Relaxed surfaces of Sb3KC6 (P-3m1)

Miller indices refer to the conventional cell with roughly a = 4.3 Å, c = 23.4 Å. A slab's termination, or an adsorbate's site, needn't be the most stable one. Unless it was free, the lattice is the bulk crystal's, which may come from another functional.

A (0001) slab (12 C, 2 K and 6 Sb atoms), relaxed in RPBE:
20
Lattice="4.2858 0 0 -2.1429 3.7116 0 0 0 35.3042" pbc="T T F"
C 1.429 0 7.239
C 2.857 0 7.239
C -0.714 1.237 7.239
C 0.714 1.237 7.239
C -1.429 2.474 7.239
C 1.429 2.474 7.239
K 2.143 1.237 10.18
Sb 0 2.474 12.826
Sb 0 0 14.443
Sb 2.143 1.237 16.836
Sb 0 2.474 18.468
Sb 0 0 20.861
Sb 2.143 1.237 22.478
K 0 2.474 25.124
C 1.429 0 28.066
C 2.857 0 28.066
C -0.714 1.237 28.066
C 0.714 1.237 28.066
C -1.428 2.474 28.066
C 1.428 2.474 28.066

A (0001) slab with OH added as an adsorbate (36 C, 1 H, 6 K, 1 O and 18 Sb atoms), relaxed in RPBE with the first 30 atoms held:
62
Lattice="0 7.4231 0 -6.4286 3.7116 0 0 0 35.3042" pbc="T T F"
C -0.714 1.237 5.989
C -2.857 2.474 5.989
C -1.429 2.474 5.989
C -5 3.712 5.989
C -3.572 3.712 5.989
C -0.714 3.712 5.989
C -5.714 4.949 5.989
C -2.857 4.949 5.989
C -1.428 4.949 5.989
C -5 6.186 5.989
C -3.571 6.186 5.989
C -0.714 6.186 5.989
C -5.714 7.423 5.989
C -2.857 7.423 5.989
C -1.429 7.423 5.989
C -5 8.66 5.989
C -3.571 8.66 5.989
C -5.714 9.897 5.989
K -2.143 1.237 8.93
K -4.286 4.949 8.93
K 0 4.949 8.93
Sb -4.286 2.474 11.576
Sb 0 2.474 11.576
Sb -2.143 6.186 11.576
Sb 0 0 13.193
Sb -2.143 3.712 13.193
Sb -4.286 7.423 13.193
Sb -2.143 1.237 15.586
Sb -4.286 4.949 15.586
Sb 0 4.949 15.586
Sb -4.287 2.474 17.219
Sb -0.001 2.473 17.224
Sb -2.144 6.185 17.222
Sb -2.161 3.7 19.7
Sb -4.295 7.422 19.696
Sb -0.015 7.409 19.705
Sb -0.018 4.926 21.322
Sb -4.303 4.952 21.313
Sb -2.152 8.651 21.327
K -4.331 9.911 23.937
K -0.02 2.44 24.009
K -2.16 6.152 23.971
C -2.963 2.405 26.8
C -2.963 7.354 26.8
C -5.106 8.591 26.796
C -3.678 8.591 26.793
C -0.833 1.169 26.923
C -1.532 2.4 26.856
C -5.098 3.631 26.922
C -3.682 3.641 26.856
C -0.821 3.643 26.875
C -2.961 4.879 26.874
C -1.535 4.879 26.872
C -5.098 6.13 26.923
C -3.683 6.117 26.855
C -0.822 6.115 26.874
C -5.817 7.349 26.858
C -1.532 7.36 26.855
C -5.816 9.833 26.85
C -5.818 4.882 27.349
O -5.771 4.957 28.853
H -6.224 4.164 29.194

A (0001) slab (36 C, 6 K and 18 Sb atoms), relaxed in RPBE with the first 30 atoms held:
60
Lattice="0 7.4231 0 -6.4286 3.7116 0 0 0 35.3042" pbc="T T F"
C -0.714 1.237 5.989
C -2.857 2.474 5.989
C -1.429 2.474 5.989
C -5 3.712 5.989
C -3.572 3.712 5.989
C -0.714 3.712 5.989
C -5.714 4.949 5.989
C -2.857 4.949 5.989
C -1.428 4.949 5.989
C -5 6.186 5.989
C -3.571 6.186 5.989
C -0.714 6.186 5.989
C -5.714 7.423 5.989
C -2.857 7.423 5.989
C -1.429 7.423 5.989
C -5 8.66 5.989
C -3.571 8.66 5.989
C -5.714 9.897 5.989
K -2.143 1.237 8.93
K -4.286 4.949 8.93
K 0 4.949 8.93
Sb -4.286 2.474 11.576
Sb 0 2.474 11.576
Sb -2.143 6.186 11.576
Sb 0 0 13.193
Sb -2.143 3.712 13.193
Sb -4.286 7.423 13.193
Sb -2.143 1.237 15.586
Sb -4.286 4.949 15.586
Sb 0 4.949 15.586
Sb -4.284 2.473 17.222
Sb -6.427 6.185 17.223
Sb -2.142 6.185 17.223
Sb -2.118 3.696 19.67
Sb -4.262 7.407 19.669
Sb -6.405 11.119 19.672
Sb -4.26 4.931 21.292
Sb -6.403 8.642 21.292
Sb -2.118 8.643 21.292
K -6.384 6.153 23.914
K -2.098 6.154 23.914
K -4.241 9.865 23.915
C -0.512 1.191 26.847
C -2.655 2.428 26.843
C -1.226 2.428 26.85
C -4.798 3.665 26.847
C -3.369 3.665 26.845
C -0.512 3.665 26.849
C -5.512 4.903 26.844
C -2.655 4.903 26.848
C -1.226 4.903 26.845
C -4.798 6.14 26.843
C -3.369 6.14 26.85
C -0.512 6.14 26.844
C -5.512 7.377 26.845
C -2.655 7.377 26.848
C -1.226 7.377 26.845
C -4.798 8.614 26.847
C -3.369 8.614 26.845
C -5.512 9.851 26.849

A (0001) slab with O2H added as an adsorbate (36 C, 1 H, 6 K, 2 O and 18 Sb atoms), relaxed in RPBE with the first 30 atoms held:
63
Lattice="0 7.4231 0 -6.4286 3.7116 0 0 0 35.3042" pbc="T T F"
C -0.714 1.237 5.989
C -2.857 2.474 5.989
C -1.429 2.474 5.989
C -5 3.712 5.989
C -3.572 3.712 5.989
C -0.714 3.712 5.989
C -5.714 4.949 5.989
C -2.857 4.949 5.989
C -1.428 4.949 5.989
C -5 6.186 5.989
C -3.571 6.186 5.989
C -0.714 6.186 5.989
C -5.714 7.423 5.989
C -2.857 7.423 5.989
C -1.429 7.423 5.989
C -5 8.66 5.989
C -3.571 8.66 5.989
C -5.714 9.897 5.989
K -2.143 1.237 8.93
K -4.286 4.949 8.93
K 0 4.949 8.93
Sb -4.286 2.474 11.576
Sb 0 2.474 11.576
Sb -2.143 6.186 11.576
Sb 0 0 13.193
Sb -2.143 3.712 13.193
Sb -4.286 7.423 13.193
Sb -2.143 1.237 15.586
Sb -4.286 4.949 15.586
Sb 0 4.949 15.586
Sb -4.285 2.478 17.224
Sb -0.001 2.478 17.219
Sb -2.142 6.189 17.222
Sb -6.422 3.759 19.701
Sb -2.133 3.758 19.706
Sb -4.283 7.458 19.699
Sb -2.148 1.281 21.316
Sb -4.278 4.99 21.329
Sb -6.411 8.716 21.321
K -0.022 2.565 23.943
K -4.256 2.564 24.012
K -2.11 6.271 23.969
C -5.637 5.245 26.804
C -4.922 6.482 26.802
C -3.493 6.483 26.807
C -5.636 7.719 26.812
C -0.639 1.539 26.858
C -1.336 2.77 26.931
C -4.918 4.008 26.855
C -3.502 4.022 26.913
C -0.638 4.003 26.864
C -2.781 5.242 26.861
C -1.35 5.247 26.88
C -0.638 6.483 26.867
C -2.782 7.725 26.86
C -1.349 7.717 26.86
C -3.5 8.945 26.942
C -4.917 8.956 26.878
C -5.638 10.194 26.88
C -2.78 2.776 27.313
O -2.865 2.973 28.865
O -2.177 1.884 29.586
H -2.947 8.819 29.936
